Relaxed structures from a DFT study of the reaction C6H6N* + H* → aniline at a full inhibitor layer of aniline (bound by aniline + OH* → C6H6N* + H2O; 4.2 per nm²) on amorphous HfO2 with 6.7 OH per nm²

They can include metastable forms and reference structures, such as a clean host or a free molecule. Learned potentials proposed many of the starting structures, and made any amorphous part.

A slab (C24H32Hf28N4O58), relaxed in r2SCAN+rVV10 with the first 49 atoms held:
146
Lattice="11.0452 0 0 -0.3012 10.8186 0 0 0 32.5" pbc="T T F"
H 3.936 6.808 6
O 4.147 7.473 6.655
H 0.503 1.544 7.021
H 2.618 3.776 7.005
O 1.034 0.885 7.479
O 1.971 3.436 7.627
H 6.892 8.544 7.691
O 1.544 9.102 7.869
O 9.528 8.735 8.066
Hf 3.057 7.979 8.209
H 4.377 10.627 8.22
O 2.018 6.307 8.3
O 4.565 9.685 8.312
O 6.901 8.257 8.61
Hf -0.088 9.996 8.559
O 10.165 4.413 8.75
Hf 2.333 1.742 8.914
O 4.261 1.958 8.916
Hf 1.026 4.792 8.981
H 6.879 6.044 8.958
O 9.872 0.572 9.287
O 6.962 5.309 9.578
O 7.571 2.533 9.751
Hf 8.725 8.243 9.782
O 1.72 0.124 9.932
Hf 5.617 9.168 10.042
O 1.548 3.061 10.13
Hf 8.717 4.309 10.109
O 3.958 7.954 10.117
Hf 5.618 2.347 10.356
O 9.403 6.454 10.389
O 10.53 9.066 10.431
O 5.564 0.263 10.567
Hf 8.797 1.012 10.78
O 7.66 9.826 10.836
O 0.983 5.385 10.872
O 5.046 4.194 10.951
O 6.887 7.56 10.973
O 9.74 2.813 11.216
Hf 6.206 5.764 11.69
O 1.466 8.172 11.661
Hf 0.733 10.249 11.7
Hf -0.152 6.857 11.828
Hf 0.517 3.438 11.92
O 7.726 4.499 11.956
O 4.279 2.079 12.061
O 6.846 1.814 12.203
Hf 3.387 7.977 12.179
O 5.192 9.052 12.168
O 9.958 0.196 12.266
O 4.172 6.139 12.349
O 0.992 1.503 12.374
O 10.297 5.04 12.615
O 2.78 10.199 12.565
Hf 5.136 0.31 12.665
Hf 4.056 3.968 12.824
O 9.385 8.102 12.831
Hf 7.373 8.704 12.75
O 2.061 4.084 13.175
O 6.743 6.872 13.419
O 6.709 10.459 13.498
Hf 7.416 3.158 13.572
O 5.809 4.373 13.623
O 0.414 9.919 13.731
O 0.386 6.861 13.931
Hf 10.755 1.067 14.006
O 3.026 8.11 14.247
O 8.832 1.77 14.325
O -0.038 3.153 14.25
O 4.456 0.058 14.585
O 3.849 2.778 14.618
Hf 10.303 5.147 14.604
O 8.311 4.728 14.76
Hf 10.14 8.587 14.782
Hf 2.222 10.105 14.776
O 6.443 1.873 14.943
O 7.832 8.665 14.943
O 1.563 1.217 15.099
Hf 1.924 3.328 15.1
Hf 7.835 0.19 15.174
Hf 7.457 6.552 15.233
O 3.332 5.252 15.266
Hf 1.972 6.823 15.369
O 9.547 10.501 15.374
O 9.476 6.807 15.653
O 0.851 5.019 15.848
O 0.951 8.623 15.823
Hf 4.738 1.599 15.937
H 8.008 3.216 16.395
O 6.048 6.082 16.526
O 6.483 0.128 16.752
N 3.1 10.74 16.84
O 3.001 3.162 16.982
Hf 4.416 5.087 16.971
H 3.884 7.646 17.147
H 3.869 10.102 17.053
N 3.092 7.011 17.265
H 0.464 10.637 17.332
N 5.55 3.029 17.473
C 8.009 3.097 17.465
H 10.148 3.133 17.606
H 6.242 10.441 17.565
H 2.617 2.843 17.812
H 0.517 6.566 17.805
C 2.739 0.252 18.055
C 6.791 3.002 18.145
C 1.349 0.196 18.163
H 4.861 2.923 18.218
C 9.213 3.064 18.157
C 2.405 7.391 18.45
C 1.047 7.098 18.59
H 4.563 0.741 19.093
N 4.426 5.095 19.071
C 3.476 0.714 19.157
H 1.813 4.594 19.188
C 0.722 0.582 19.341
H 5.409 5.19 19.327
H 10.688 0.51 19.412
H 4.12 8.267 19.394
C 6.825 2.873 19.542
C 9.237 2.944 19.542
C 3.059 8.053 19.487
C 0.363 7.46 19.741
H 10.355 7.218 19.829
H 5.89 2.802 20.093
H 10.18 2.913 20.071
C 8.032 2.846 20.228
C 2.314 4.59 20.15
C 3.691 4.859 20.211
C 2.844 1.12 20.324
C 1.459 1.054 20.421
C 2.374 8.406 20.641
C 1.023 8.113 20.774
H 3.428 1.498 21.156
H 0.513 4.214 21.229
H 0.965 1.369 21.332
H 8.026 2.749 21.308
C 1.582 4.376 21.306
H 2.9 8.918 21.437
C 4.298 4.857 21.483
H 5.363 5.061 21.553
H 0.491 8.392 21.675
C 2.192 4.377 22.556
C 3.562 4.613 22.63
H 1.612 4.206 23.454
H 4.062 4.62 23.592
